Relaxed structures from a DFT study of these cases:
- butanethiol adsorbed on α-cristobalite SiO2(101) with 4.9 single silanols per nm²
- the reaction OH* + BuSH → SBu* + H2O (BuSH = butanethiol) on α-cristobalite SiO2(101) with 4.9 single silanols per nm²
- the reaction BuSH → SBu* + H* (by S-H scission, opening one of the surface's Si-O bonds; BuSH = butanethiol) on α-cristobalite SiO2(101) with 4.9 single silanols per nm²

They can include metastable forms and reference structures, such as a clean host or a free molecule. Learned potentials proposed many of the starting structures, and made any amorphous part.

A slab (C4H26O64SSi32), relaxed in r2SCAN+rVV10 with the first 40 atoms held:
127
Lattice="12.8567 0 0 -2.0524 12.6918 0 0 0 30" pbc="T T F"
H 7.08 2.814 6
H 3.353 5.987 6
H -0.375 9.16 6
H 8.755 12.333 6
H 1.73 0.184 6.474
H 10.859 3.357 6.474
H 7.132 6.53 6.474
H 3.405 9.703 6.474
O 5.86 1.102 7.332
O 2.133 4.275 7.332
O 11.262 7.448 7.332
O 7.535 10.621 7.332
Si 6.589 2.542 7.355
Si 2.862 5.715 7.355
Si -0.866 8.888 7.355
Si 8.264 12.061 7.355
Si 2.254 0.294 7.843
O 9.266 0.518 7.774
Si 11.383 3.467 7.843
O 5.539 3.691 7.774
Si 7.656 6.64 7.843
O 1.812 6.864 7.774
Si 3.929 9.813 7.843
O 10.942 10.037 7.774
O 0 2.816 7.898
O 9.129 5.989 7.898
O 5.402 9.162 7.898
O 1.675 12.335 7.898
Si 5.232 0.017 8.345
O 2.383 1.84 8.29
Si 1.505 3.19 8.345
O 11.512 5.013 8.29
Si 10.634 6.363 8.345
O 7.785 8.186 8.29
Si 6.907 9.536 8.345
O 4.058 11.358 8.29
O 7.806 2.577 8.414
O 4.078 5.75 8.414
O 0.351 8.923 8.414
O 9.48 12.096 8.414
Si 1.646 8.064 8.849
Si 9.106 1.72 8.855
O 10.409 2.674 8.864
Si 5.376 4.892 8.853
O 6.679 5.848 8.865
O 2.953 9.014 8.866
Si 10.783 11.239 8.852
O -0.775 12.197 8.863
O 5.254 0.669 9.816
O 1.54 3.837 9.82
O 10.67 7.008 9.82
O 6.902 10.143 9.846
O 1.408 7.48 10.335
O 8.922 1.162 10.361
O 5.18 4.318 10.35
O 10.618 10.668 10.354
O 0.085 2.166 11.217
O 9.202 5.349 11.222
O 1.81 11.655 11.24
Si 4.605 0.403 11.262
Si 0.87 3.582 11.258
Si 10 6.759 11.259
Si 6.287 9.942 11.328
O 5.477 8.538 11.367
O 3.557 1.585 11.605
O -0.154 4.78 11.598
O 8.989 7.972 11.588
O 5.303 11.171 11.678
Si 9.41 1.38 11.892
Si 5.66 4.508 11.885
Si 1.925 7.658 11.856
Si -1.745 10.885 11.883
O 3.388 6.998 12.013
O 10.88 0.758 12.127
O 7.141 3.909 12.105
O -0.272 10.283 12.138
O 2.081 9.216 12.249
O 9.537 2.949 12.265
O 5.762 6.067 12.297
O -1.645 12.453 12.259
O 5.773 0.462 12.372
Si 12.427 1.135 12.362
O 2.026 3.59 12.39
Si 8.679 4.313 12.359
O 11.157 6.765 12.387
Si 4.9 7.432 12.391
O 7.487 9.947 12.415
Si 1.287 10.616 12.377
Si 3.341 2.717 12.745
Si -0.385 5.898 12.749
O 4.622 3.702 12.83
O 0.891 6.889 12.837
Si 8.813 9.084 12.755
O 10.065 10.105 12.835
Si 5.04 12.317 12.801
O 8.372 0.619 12.865
O -0.212 1.835 13.821
O 8.854 5.022 13.819
O 1.537 11.28 13.842
O 5.027 8.093 13.869
H 0.679 1.754 14.187
O 2.985 2.014 14.171
H 9.752 5.023 14.179
O -0.728 5.171 14.165
H 8.526 7.403 14.199
O 8.67 8.356 14.199
H 2.447 11.249 14.173
O 4.652 11.7 14.24
H -0.394 4.276 14.292
H 3.429 1.185 14.381
H 4.758 7.572 14.628
H 8.516 11.622 14.593
H 5.363 11.325 14.811
H -1.767 11.821 14.883
H 7.246 9.526 15.488
C 8.45 11.577 15.683
H 9.826 9.956 15.952
C -1.895 11.784 15.97
H 8.276 12.596 16.038
S 6.94 10.659 16.148
H 0.026 0.13 16.3
H -0.491 10.162 16.264
C 9.705 10.985 16.303
H 0.243 11.757 16.362
C -0.651 11.185 16.612
H 9.577 10.935 17.389
H -0.746 11.158 17.7

A slab (C4H26O64SSi32), relaxed in r2SCAN+rVV10 with the first 40 atoms held:
127
Lattice="12.8567 0 0 -2.0524 12.6918 0 0 0 30" pbc="T T F"
H 7.08 2.814 6
H 3.353 5.987 6
H -0.375 9.16 6
H 8.755 12.333 6
H 1.73 0.184 6.474
H 10.859 3.357 6.474
H 7.132 6.53 6.474
H 3.405 9.703 6.474
O 5.86 1.102 7.332
O 2.133 4.275 7.332
O 11.262 7.448 7.332
O 7.535 10.621 7.332
Si 6.589 2.542 7.355
Si 2.862 5.715 7.355
Si -0.866 8.888 7.355
Si 8.264 12.061 7.355
Si 2.254 0.294 7.843
O 9.266 0.518 7.774
Si 11.383 3.467 7.843
O 5.539 3.691 7.774
Si 7.656 6.64 7.843
O 1.812 6.864 7.774
Si 3.929 9.813 7.843
O 10.942 10.037 7.774
O 0 2.816 7.898
O 9.129 5.989 7.898
O 5.402 9.162 7.898
O 1.675 12.335 7.898
Si 5.232 0.017 8.345
O 2.383 1.84 8.29
Si 1.505 3.19 8.345
O 11.512 5.013 8.29
Si 10.634 6.363 8.345
O 7.785 8.186 8.29
Si 6.907 9.536 8.345
O 4.058 11.358 8.29
O 7.806 2.577 8.414
O 4.078 5.75 8.414
O 0.351 8.923 8.414
O 9.48 12.096 8.414
Si 9.107 1.718 8.853
O 10.407 2.676 8.864
Si 5.38 4.894 8.853
O 6.68 5.85 8.863
Si 1.65 8.064 8.852
O 2.952 9.02 8.864
Si 10.778 11.237 8.853
O -0.775 12.192 8.864
O 5.225 0.645 9.835
O 1.522 3.839 9.818
O 10.655 7.012 9.82
O 6.939 10.183 9.82
O 1.453 7.479 10.345
O 10.568 10.66 10.346
O 8.927 1.139 10.351
O 5.211 4.329 10.36
O 0.077 2.176 11.245
O 9.187 5.362 11.233
O 5.438 8.548 11.216
Si 4.572 0.444 11.298
Si 0.85 3.599 11.259
Si 9.977 6.777 11.258
Si 6.249 9.949 11.253
O 1.722 11.727 11.32
O 3.591 1.678 11.643
O -0.177 4.806 11.582
O 8.959 7.984 11.589
O 5.246 11.172 11.573
Si 9.403 1.365 11.884
Si 5.672 4.57 11.895
Si 1.923 7.705 11.879
Si 11.049 10.866 11.88
O 3.396 7.096 12.127
O -0.344 10.231 12.101
O 10.873 0.764 12.151
O 9.509 2.936 12.236
O 7.137 3.961 12.192
O 5.791 6.142 12.25
O 2.043 9.272 12.233
O -1.672 12.432 12.246
O 5.758 0.457 12.405
Si 12.426 1.127 12.382
O 2.01 3.646 12.379
Si 8.698 4.32 12.38
O 11.134 6.792 12.389
Si 4.935 7.506 12.357
O 7.394 9.952 12.395
Si 1.187 10.635 12.401
Si -0.4 5.925 12.733
Si 8.723 9.097 12.745
Si 5.029 12.28 12.733
O 8.344 0.594 12.836
Si 3.336 2.81 12.784
O 0.873 6.917 12.829
O 9.988 10.099 12.834
O 4.612 3.811 12.852
O -0.185 1.799 13.845
O 8.98 4.986 13.841
O 5.149 8.21 13.814
O 1.317 11.221 13.904
H 9.904 4.964 14.133
O -0.761 5.197 14.147
H 0.716 1.735 14.193
O 2.966 2.174 14.219
H 6.034 8.122 14.194
O 8.374 8.364 14.158
H 5.009 10.62 14.248
H 2.201 11.393 14.242
O 4.731 11.539 14.154
H -0.34 4.351 14.335
H 8.78 7.508 14.33
H 6.326 2.802 14.624
H 3.655 1.758 14.785
H 6.477 5.411 14.889
H 5.994 0.356 15.581
C 6.27 2.758 15.712
H 4.604 4.11 15.869
C 6.419 5.269 15.973
H 7.276 2.632 16.113
S 5.271 1.304 16.205
C 5.616 4.009 16.277
H 7.452 5.128 16.309
H 4.815 6.703 16.265
H 6.431 7.393 16.438
C 5.824 6.506 16.632
H 5.507 3.901 17.362
H 5.768 6.382 17.716

A slab (C4H26O64SSi32), relaxed in r2SCAN+rVV10 with the first 40 atoms held:
127
Lattice="12.8567 0 0 -2.0524 12.6918 0 0 0 30" pbc="T T F"
H 7.08 2.814 6
H 3.353 5.987 6
H -0.375 9.16 6
H 8.755 12.333 6
H 1.73 0.184 6.474
H 10.859 3.357 6.474
H 7.132 6.53 6.474
H 3.405 9.703 6.474
O 5.86 1.102 7.332
O 2.133 4.275 7.332
O 11.262 7.448 7.332
O 7.535 10.621 7.332
Si 6.589 2.542 7.355
Si 2.862 5.715 7.355
Si -0.866 8.888 7.355
Si 8.264 12.061 7.355
Si 2.254 0.294 7.843
O 9.266 0.518 7.774
Si 11.383 3.467 7.843
O 5.539 3.691 7.774
Si 7.656 6.64 7.843
O 1.812 6.864 7.774
Si 3.929 9.813 7.843
O 10.942 10.037 7.774
O 0 2.816 7.898
O 9.129 5.989 7.898
O 5.402 9.162 7.898
O 1.675 12.335 7.898
Si 5.232 0.017 8.345
O 2.383 1.84 8.29
Si 1.505 3.19 8.345
O 11.512 5.013 8.29
Si 10.634 6.363 8.345
O 7.785 8.186 8.29
Si 6.907 9.536 8.345
O 4.058 11.358 8.29
O 7.806 2.577 8.414
O 4.078 5.75 8.414
O 0.351 8.923 8.414
O 9.48 12.096 8.414
Si 9.106 1.72 8.853
O 10.408 2.675 8.863
Si 5.378 4.891 8.852
O 6.679 5.849 8.863
Si 1.649 8.064 8.852
O 2.953 9.019 8.864
Si 10.782 11.238 8.852
O -0.775 12.196 8.864
O 5.248 0.664 9.819
O 1.526 3.836 9.822
O 10.665 7.013 9.818
O 6.901 10.166 9.835
O 5.193 4.302 10.345
O 1.441 7.484 10.345
O 8.923 1.157 10.356
O 10.603 10.663 10.354
O 0.059 2.189 11.24
O 9.172 5.371 11.217
Si 9.976 6.776 11.249
O 1.735 11.703 11.245
Si 4.573 0.429 11.26
Si 0.85 3.604 11.263
O 5.444 8.56 11.315
Si 6.244 9.967 11.296
O 3.554 1.641 11.583
O -0.165 4.815 11.592
O 8.967 7.996 11.569
O 5.264 11.202 11.64
Si 9.393 1.394 11.889
Si 5.658 4.533 11.88
Si 1.922 7.697 11.877
Si 11.074 10.885 11.888
O 7.131 3.932 12.148
O 3.383 7.063 12.109
O 10.857 0.77 12.154
O 9.524 2.964 12.244
O 5.774 6.105 12.219
O 2.054 9.265 12.235
O -0.315 10.286 12.166
O -1.681 12.455 12.251
O 5.729 0.462 12.385
Si 12.406 1.146 12.377
O 2.005 3.62 12.396
Si 8.675 4.331 12.365
O 11.124 6.789 12.389
Si 4.918 7.464 12.396
O 7.429 9.973 12.404
Si 1.242 10.65 12.382
Si 3.331 2.757 12.738
Si -0.406 5.933 12.741
Si 8.749 9.1 12.731
O 4.602 3.753 12.828
O 0.859 6.934 12.834
O 10.016 10.103 12.836
Si 5.013 12.331 12.785
O 8.338 0.641 12.851
O -0.217 1.82 13.843
O 8.913 5.034 13.819
O 1.497 11.312 13.847
O 5.063 8.045 13.901
O 8.451 8.35 14.15
H 0.688 1.767 14.182
O 2.979 2.031 14.154
H 9.821 4.991 14.153
O -0.767 5.21 14.156
H 8.717 7.426 14.228
H 5.957 8.213 14.218
H 2.397 11.24 14.196
O 4.667 11.686 14.223
H -0.354 4.361 14.344
H 3.425 1.2 14.353
H 8.65 11.703 14.552
H 5.402 11.381 14.796
H -1.578 11.841 14.867
C 8.605 11.703 15.643
H 7.391 9.66 15.743
H 9.915 10.029 15.913
H 10.546 0.05 15.964
C -1.729 11.808 15.95
S 7.062 10.886 16.186
H 0.23 0.157 16.281
H -0.388 10.134 16.255
C 9.835 11.063 16.266
H 0.395 11.701 16.401
C -0.524 11.156 16.615
H 9.699 11.014 17.351
H -0.651 11.116 17.699

A slab (C4H26O64SSi32), relaxed in r2SCAN+rVV10 with the first 40 atoms held:
127
Lattice="12.8567 0 0 -2.0524 12.6918 0 0 0 30" pbc="T T F"
H 7.08 2.814 6
H 3.353 5.987 6
H -0.375 9.16 6
H 8.755 12.333 6
H 1.73 0.184 6.474
H 10.859 3.357 6.474
H 7.132 6.53 6.474
H 3.405 9.703 6.474
O 5.86 1.102 7.332
O 2.133 4.275 7.332
O 11.262 7.448 7.332
O 7.535 10.621 7.332
Si 6.589 2.542 7.355
Si 2.862 5.715 7.355
Si -0.866 8.888 7.355
Si 8.264 12.061 7.355
Si 2.254 0.294 7.843
O 9.266 0.518 7.774
Si 11.383 3.467 7.843
O 5.539 3.691 7.774
Si 7.656 6.64 7.843
O 1.812 6.864 7.774
Si 3.929 9.813 7.843
O 10.942 10.037 7.774
O 0 2.816 7.898
O 9.129 5.989 7.898
O 5.402 9.162 7.898
O 1.675 12.335 7.898
Si 5.232 0.017 8.345
O 2.383 1.84 8.29
Si 1.505 3.19 8.345
O 11.512 5.013 8.29
Si 10.634 6.363 8.345
O 7.785 8.186 8.29
Si 6.907 9.536 8.345
O 4.058 11.358 8.29
O 7.806 2.577 8.414
O 4.078 5.75 8.414
O 0.351 8.923 8.414
O 9.48 12.096 8.414
Si 9.1 1.718 8.852
O 10.408 2.668 8.865
Si 5.379 4.893 8.853
O 6.68 5.849 8.863
Si 1.65 8.065 8.856
O 2.953 9.019 8.864
Si 10.78 11.241 8.853
O -0.772 12.192 8.865
O 5.259 0.659 9.821
O 1.538 3.802 9.837
O 10.659 6.997 9.828
O 6.935 10.173 9.826
O 8.855 1.147 10.342
O 5.195 4.327 10.354
O 1.454 7.508 10.362
O 10.585 10.693 10.362
O 9.226 5.306 11.236
O 5.467 8.502 11.222
O 1.75 11.679 11.225
Si 4.584 0.411 11.258
O 0.048 2.165 11.26
Si 0.875 3.559 11.285
Si 9.996 6.73 11.269
Si 6.257 9.915 11.26
O 3.564 1.612 11.591
O -0.127 4.789 11.595
O 8.967 7.929 11.61
O 5.236 11.118 11.596
Si 9.359 1.323 11.869
Si 5.662 4.535 11.892
Si 1.92 7.706 11.902
Si 11.038 10.893 11.903
O 10.828 0.683 12.022
O 7.137 3.929 12.139
O 3.396 7.107 12.141
O -0.338 10.302 12.149
O 9.495 2.882 12.276
O 5.775 6.101 12.278
O 2.022 9.271 12.298
O -1.724 12.446 12.346
O 5.742 0.419 12.386
Si 12.338 1.136 12.381
O 2.024 3.557 12.421
Si 8.689 4.277 12.379
O 11.154 6.754 12.399
Si 4.944 7.478 12.373
O 7.412 9.918 12.395
Si 1.214 10.664 12.374
Si 8.736 9.059 12.748
Si 5 12.236 12.746
O 8.329 0.534 12.839
Si 3.367 2.717 12.77
O 4.606 3.755 12.827
Si -0.377 5.891 12.753
O 0.875 6.913 12.85
O 9.999 10.067 12.83
O 12.464 1.908 13.798
O 8.924 4.973 13.836
O 5.166 8.191 13.826
O 1.435 11.383 13.828
H 3.236 1.003 14.168
O 3.211 1.966 14.197
H 9.826 4.915 14.181
O -0.709 5.138 14.158
H 6.06 8.128 14.186
O 8.412 8.346 14.177
H 2.347 11.377 14.154
O 4.636 11.5 14.153
H -0.392 4.23 14.25
H 8.748 7.451 14.308
H 4.965 10.602 14.279
H -0.169 1.408 14.616
H -0.415 9.072 14.637
H -1.167 11.45 14.616
H 10.328 10.99 15.631
C -1.491 11.329 15.648
C -0.638 8.964 15.704
H 11.198 8.567 15.761
H 0.274 6.999 15.878
H 1.768 0.638 16.205
H 1.37 8.338 16.222
C 0.342 7.985 16.337
S 0.485 0.293 16.412
C -0.599 10.337 16.371
H 0.429 10.713 16.368
H 0.148 7.873 17.406
H -0.904 10.255 17.419

A slab (C4H26O64SSi32), relaxed in r2SCAN+rVV10 with the first 40 atoms held:
127
Lattice="12.8567 0 0 -2.0524 12.6918 0 0 0 30" pbc="T T F"
H 7.08 2.814 6
H 3.353 5.987 6
H -0.375 9.16 6
H 8.755 12.333 6
H 1.73 0.184 6.474
H 10.859 3.357 6.474
H 7.132 6.53 6.474
H 3.405 9.703 6.474
O 5.86 1.102 7.332
O 2.133 4.275 7.332
O 11.262 7.448 7.332
O 7.535 10.621 7.332
Si 6.589 2.542 7.355
Si 2.862 5.715 7.355
Si -0.866 8.888 7.355
Si 8.264 12.061 7.355
Si 2.254 0.294 7.843
O 9.266 0.518 7.774
Si 11.383 3.467 7.843
O 5.539 3.691 7.774
Si 7.656 6.64 7.843
O 1.812 6.864 7.774
Si 3.929 9.813 7.843
O 10.942 10.037 7.774
O 0 2.816 7.898
O 9.129 5.989 7.898
O 5.402 9.162 7.898
O 1.675 12.335 7.898
Si 5.232 0.017 8.345
O 2.383 1.84 8.29
Si 1.505 3.19 8.345
O 11.512 5.013 8.29
Si 10.634 6.363 8.345
O 7.785 8.186 8.29
Si 6.907 9.536 8.345
O 4.058 11.358 8.29
O 7.806 2.577 8.414
O 4.078 5.75 8.414
O 0.351 8.923 8.414
O 9.48 12.096 8.414
Si 9.108 1.721 8.852
O 10.408 2.677 8.862
Si 5.377 4.891 8.853
O 6.679 5.848 8.864
Si 1.65 8.067 8.851
O 2.954 9.019 8.866
Si 10.777 11.238 8.852
O -0.774 12.19 8.865
O 5.265 0.64 9.831
O 1.531 3.831 9.825
O 10.673 7.009 9.82
O 6.899 10.167 9.832
O 5.186 4.31 10.349
O 10.554 10.666 10.347
O 8.937 1.154 10.353
O 1.444 7.503 10.352
O 0.112 2.135 11.238
O 9.192 5.348 11.208
O 1.736 11.677 11.238
Si 4.6 0.39 11.276
Si 0.874 3.564 11.269
Si 9.988 6.757 11.252
O 5.47 8.529 11.307
Si 6.257 9.947 11.295
O 3.585 1.607 11.596
O -0.161 4.757 11.613
O 8.975 7.966 11.58
O 5.255 11.16 11.651
Si 9.416 1.381 11.885
Si 5.665 4.517 11.884
Si 1.921 7.689 11.886
Si 11.056 10.846 11.875
O 10.883 0.762 12.141
O 7.143 3.917 12.12
O 3.389 7.068 12.112
O -0.33 10.21 12.053
O 9.542 2.951 12.25
O 5.773 6.085 12.254
O 2.033 9.246 12.314
O -1.666 12.405 12.278
O 5.745 0.4 12.415
Si 12.436 1.107 12.382
O 2.036 3.594 12.394
Si 8.685 4.313 12.355
O 11.142 6.755 12.388
Si 4.929 7.452 12.394
O 7.445 9.957 12.391
Si 1.199 10.634 12.358
Si 3.356 2.724 12.747
Si -0.396 5.89 12.747
Si 8.745 9.071 12.745
O 8.353 0.631 12.831
O 4.624 3.725 12.836
O 0.873 6.891 12.83
O 10.027 10.057 12.844
Si 5.055 12.297 12.8
O -0.181 1.798 13.84
O 8.899 5.025 13.809
O 1.393 11.372 13.792
O 5.055 8.063 13.896
O 8.409 8.317 14.147
H 0.729 1.76 14.169
O 3.007 1.992 14.159
H 9.792 4.965 14.173
O -0.732 5.187 14.178
H 8.673 7.392 14.227
H 5.943 8.257 14.222
H 3.401 1.125 14.311
H -0.38 4.302 14.329
O 4.963 11.668 14.284
H 1.802 10.849 14.517
H 4.221 11.094 14.501
H 0.764 8.572 14.697
H 11.197 8.915 14.99
H 3.297 8.639 15.254
C 0.921 8.697 15.769
H -0.067 10.595 15.95
S 2.567 9.461 16.034
C 11.303 9.052 16.071
H 10.303 10.971 16.094
H 0.922 7.708 16.23
C -0.155 9.586 16.366
H 9.223 9.603 16.351
H 11.185 8.062 16.524
C 10.216 9.993 16.573
H -0.008 9.677 17.447
H 10.292 10.142 17.652

A slab (C4H26O64SSi32), relaxed in r2SCAN+rVV10 with the first 40 atoms held:
127
Lattice="12.8567 0 0 -2.0524 12.6918 0 0 0 30" pbc="T T F"
H 7.08 2.814 6
H 3.353 5.987 6
H -0.375 9.16 6
H 8.755 12.333 6
H 1.73 0.184 6.474
H 10.859 3.357 6.474
H 7.132 6.53 6.474
H 3.405 9.703 6.474
O 5.86 1.102 7.332
O 2.133 4.275 7.332
O 11.262 7.448 7.332
O 7.535 10.621 7.332
Si 6.589 2.542 7.355
Si 2.862 5.715 7.355
Si -0.866 8.888 7.355
Si 8.264 12.061 7.355
Si 2.254 0.294 7.843
O 9.266 0.518 7.774
Si 11.383 3.467 7.843
O 5.539 3.691 7.774
Si 7.656 6.64 7.843
O 1.812 6.864 7.774
Si 3.929 9.813 7.843
O 10.942 10.037 7.774
O 0 2.816 7.898
O 9.129 5.989 7.898
O 5.402 9.162 7.898
O 1.675 12.335 7.898
Si 5.232 0.017 8.345
O 2.383 1.84 8.29
Si 1.505 3.19 8.345
O 11.512 5.013 8.29
Si 10.634 6.363 8.345
O 7.785 8.186 8.29
Si 6.907 9.536 8.345
O 4.058 11.358 8.29
O 7.806 2.577 8.414
O 4.078 5.75 8.414
O 0.351 8.923 8.414
O 9.48 12.096 8.414
Si 9.105 1.718 8.856
O 10.407 2.673 8.864
Si 5.378 4.895 8.853
O 6.682 5.847 8.865
Si 1.646 8.064 8.852
O 2.953 9.014 8.865
Si 10.782 11.239 8.851
O -0.774 12.196 8.862
O 5.263 0.653 9.826
O 1.541 3.831 9.823
O 10.643 7.005 9.824
O 6.942 10.147 9.836
O 1.402 7.495 10.343
O 8.909 1.151 10.358
O 5.184 4.346 10.362
O 10.604 10.672 10.35
O 0.066 2.159 11.206
O 9.209 5.331 11.246
O 1.791 11.64 11.23
Si 4.604 0.378 11.268
Si 0.861 3.569 11.256
Si 9.988 6.756 11.274
O 5.467 8.5 11.267
Si 6.285 9.9 11.286
O 3.567 1.569 11.609
O -0.159 4.771 11.593
O 8.97 7.953 11.637
O 5.274 11.124 11.591
Si 9.383 1.347 11.895
Si 5.642 4.534 11.903
Si 1.912 7.664 11.87
Si 11.08 10.889 11.884
O 3.383 7.025 12.014
O 10.862 0.749 12.126
O 7.122 3.938 12.149
O -0.305 10.277 12.132
O 9.486 2.911 12.287
O 2.049 9.221 12.283
O -1.656 12.456 12.261
O 5.762 0.405 12.398
Si 12.408 1.133 12.357
O 2.015 3.563 12.391
Si 8.674 4.301 12.382
O 5.737 6.085 12.356
O 11.16 6.764 12.385
Si 4.893 7.468 12.38
O 7.435 9.912 12.418
Si 1.247 10.618 12.375
Si 3.336 2.7 12.745
Si -0.391 5.885 12.748
Si 5.032 12.227 12.749
O 8.343 0.55 12.848
O 4.601 3.705 12.828
O 0.888 6.871 12.842
Si 8.782 9.086 12.791
O 10.02 10.125 12.823
O -0.227 1.849 13.809
O 8.876 4.992 13.847
O 5.014 8.228 13.807
O 1.482 11.323 13.829
H 0.668 1.786 14.167
O 3.01 1.985 14.173
H 9.788 5.038 14.17
O -0.752 5.143 14.153
H 5.017 10.563 14.244
H 2.386 11.271 14.17
O 4.692 11.469 14.151
H 3.327 1.082 14.291
H -0.449 4.234 14.262
H 8.513 7.471 14.322
O 8.655 8.42 14.255
H 6.474 4.845 14.592
H 5.281 7.713 14.597
H 7.075 2.457 14.693
H 5.024 4.554 15.541
C 6.086 4.793 15.608
H 5.73 2.045 15.741
C 6.775 2.378 15.745
H 7.558 0.366 15.997
S 6.286 6.503 16.213
H 8.699 1.646 16.416
C 6.867 3.757 16.394
H 7.915 4.068 16.441
C 7.647 1.35 16.456
H 5.459 6.435 17.27
H 6.504 3.71 17.426
H 7.368 1.26 17.509

A slab (H16O64Si32), relaxed in r2SCAN+rVV10 with the first 40 atoms held:
112
Lattice="12.8567 0 0 -2.0524 12.6918 0 0 0 30" pbc="T T F"
H 7.08 2.814 6
H 3.353 5.987 6
H -0.375 9.16 6
H 8.755 12.333 6
H 1.73 0.184 6.474
H 10.859 3.357 6.474
H 7.132 6.53 6.474
H 3.405 9.703 6.474
O 5.86 1.102 7.332
O 2.133 4.275 7.332
O 11.262 7.448 7.332
O 7.535 10.621 7.332
Si 6.589 2.542 7.355
Si 2.862 5.715 7.355
Si -0.866 8.888 7.355
Si 8.264 12.061 7.355
Si 2.254 0.294 7.843
O 9.266 0.518 7.774
Si 11.383 3.467 7.843
O 5.539 3.691 7.774
Si 7.656 6.64 7.843
O 1.812 6.864 7.774
Si 3.929 9.813 7.843
O 10.942 10.037 7.774
O 0 2.816 7.898
O 9.129 5.989 7.898
O 5.402 9.162 7.898
O 1.675 12.335 7.898
Si 5.232 0.017 8.345
O 2.383 1.84 8.29
Si 1.505 3.19 8.345
O 11.512 5.013 8.29
Si 10.634 6.363 8.345
O 7.785 8.186 8.29
Si 6.907 9.536 8.345
O 4.058 11.358 8.29
O 7.806 2.577 8.414
O 4.078 5.75 8.414
O 0.351 8.923 8.414
O 9.48 12.096 8.414
Si 9.106 1.719 8.853
O 10.407 2.675 8.864
Si 5.378 4.892 8.853
O 6.679 5.848 8.863
Si 1.651 8.065 8.854
O 2.952 9.021 8.863
Si 10.78 11.238 8.854
O -0.775 12.194 8.864
O 5.247 0.658 9.824
O 1.521 3.834 9.823
O 10.651 7.007 9.822
O 6.919 10.178 9.825
O 8.918 1.149 10.353
O 5.189 4.314 10.35
O 1.462 7.492 10.353
O 10.589 10.667 10.354
O 0.047 2.19 11.243
O 9.167 5.369 11.239
O 1.717 11.71 11.248
Si 4.563 0.43 11.262
Si 0.838 3.604 11.261
Si 9.966 6.778 11.259
O 5.44 8.543 11.253
Si 6.237 9.953 11.265
O 3.554 1.649 11.584
O -0.174 4.819 11.585
O 8.958 7.998 11.582
O 5.235 11.176 11.591
Si 9.378 1.376 11.891
Si 5.648 4.541 11.888
Si 1.92 7.714 11.893
Si 11.049 10.889 11.893
O 10.846 0.769 12.161
O 9.496 2.946 12.25
O 7.118 3.936 12.157
O 5.765 6.111 12.241
O 3.389 7.108 12.163
O -0.339 10.282 12.158
O 2.034 9.282 12.254
O -1.69 12.458 12.256
O 5.719 0.453 12.395
Si 12.395 1.147 12.384
O 1.995 3.625 12.393
Si 8.665 4.322 12.38
O 11.121 6.794 12.392
Si 4.937 7.488 12.386
O 7.397 9.971 12.395
Si 1.209 10.662 12.385
Si 3.32 2.764 12.74
Si -0.41 5.934 12.74
Si 8.722 9.108 12.74
Si 4.996 12.293 12.744
O 8.316 0.602 12.834
O 4.588 3.763 12.833
O 0.857 6.934 12.833
O 9.987 10.11 12.835
O -0.22 1.829 13.844
O 8.905 5.004 13.841
O 1.446 11.339 13.848
O 5.179 8.148 13.855
H 0.688 1.786 14.176
O 2.967 2.035 14.153
H 9.812 4.958 14.174
O -0.762 5.203 14.152
H 6.089 8.116 14.18
O 8.373 8.373 14.15
H 2.35 11.288 14.189
O 4.643 11.578 14.163
H 3.371 1.179 14.331
H -0.368 4.341 14.323
H 8.761 7.507 14.314
H 5.112 10.77 14.396
